Relaxed structures: Fr2CuCl5

In Fr2CuCl5, every Cu atom was replaced by Ag or Au. Each began in the structure of Fr2CuCl5, and the atoms and the lattice relaxed within its symmetry.

Fr2CuCl5 (P4/mmm), spin-polarized, relaxed in PBEsol (our DFT code):
{"group": "P4/mmm", "cell": {"a": 7.184, "c": 5.06}, "sites": [["Cl", "1b", 0, 0, 0.5], ["Cl", "4j", 0.2227, 0.2227, 0], ["Cu", "1a", 0, 0, 0], ["Fr", "2e", 0, 0.5, 0.5]]}

Fr2CuCl5 (P4/mmm), spin-polarized, relaxed in AM05 (VASP):
{"group": "P4/mmm", "cell": {"a": 7.331, "c": 5.159}, "sites": [["Cl", "1b", 0, 0, 0.5], ["Cl", "4j", 0.2182, 0.2182, 0], ["Cu", "1a", 0, 0, 0], ["Fr", "2e", 0, 0.5, 0.5]]}

Fr2AgCl5 (P4/mmm), relaxed in r2SCAN (our DFT code):
{"group": "P4/mmm", "cell": {"a": 7.262, "c": 5.351}, "sites": [["Ag", "1a", 0, 0, 0], ["Cl", "1b", 0, 0, 0.5], ["Cl", "4j", 0.2356, 0.2356, 0], ["Fr", "2e", 0, 0.5, 0.5]]}

Fr2AgCl5 (P4/mmm), relaxed in HSE06 (our DFT code) (doubtful: it relaxed to a cell whose proportions differ from the given one's by over 8%):
{"group": "P4/mmm", "cell": {"a": 7.168, "c": 5.829}, "sites": [["Ag", "1a", 0, 0, 0], ["Cl", "1b", 0, 0, 0.5], ["Cl", "4j", 0.23, 0.23, 0], ["Fr", "2e", 0, 0.5, 0.5]]}

Fr2AuCl5 (P4/mmm), relaxed in AM05 (VASP) (doubtful: it relaxed to a cell whose proportions differ from the given one's by over 8%):
{"group": "P4/mmm", "cell": {"a": 7.1, "c": 6.002}, "sites": [["Au", "1a", 0, 0, 0], ["Cl", "1b", 0, 0, 0.5], ["Cl", "4j", 0.2301, 0.2301, 0], ["Fr", "2e", 0, 0.5, 0.5]]}

Fr2AuCl5 (P4/mmm), relaxed in r2SCAN (our DFT code) (doubtful: it relaxed to a cell whose proportions differ from the given one's by over 8%):
{"group": "P4/mmm", "cell": {"a": 7.057, "c": 5.935}, "sites": [["Au", "1a", 0, 0, 0], ["Cl", "1b", 0, 0, 0.5], ["Cl", "4j", 0.2335, 0.2335, 0], ["Fr", "2e", 0, 0.5, 0.5]]}

Fr2AuCl5 (P4/mmm), relaxed in HSE06 (our DFT code) (doubtful: it relaxed to a cell whose proportions differ from the given one's by over 8%):
{"group": "P4/mmm", "cell": {"a": 7.115, "c": 6.05}, "sites": [["Au", "1a", 0, 0, 0], ["Cl", "1b", 0, 0, 0.5], ["Cl", "4j", 0.2299, 0.2299, 0], ["Fr", "2e", 0, 0.5, 0.5]]}

Fr2AuCl5 (P4/mmm), held on the lattice of Fr2CuCl5, relaxed in PBEsol (our DFT code):
{"group": "P4/mmm", "cell": {"a": 7.184, "c": 5.062}, "sites": [["Au", "1a", 0, 0, 0], ["Cl", "1b", 0, 0, 0.5], ["Cl", "4j", 0.2374, 0.2374, 0], ["Fr", "2e", 0, 0.5, 0.5]]}

Fr2AuCl5 (P4/mmm), held on the lattice of Fr2CuCl5, relaxed in r2SCAN (our DFT code):
{"group": "P4/mmm", "cell": {"a": 7.306, "c": 5.174}, "sites": [["Au", "1a", 0, 0, 0], ["Cl", "1b", 0, 0, 0.5], ["Cl", "4j", 0.2348, 0.2348, 0], ["Fr", "2e", 0, 0.5, 0.5]]}

Fr2AuCl5 (P4/mmm), held on the lattice of Fr2CuCl5, relaxed in HSE06 (our DFT code):
{"group": "P4/mmm", "cell": {"a": 7.358, "c": 5.251}, "sites": [["Au", "1a", 0, 0, 0], ["Cl", "1b", 0, 0, 0.5], ["Cl", "4j", 0.2282, 0.2282, 0], ["Fr", "2e", 0, 0.5, 0.5]]}
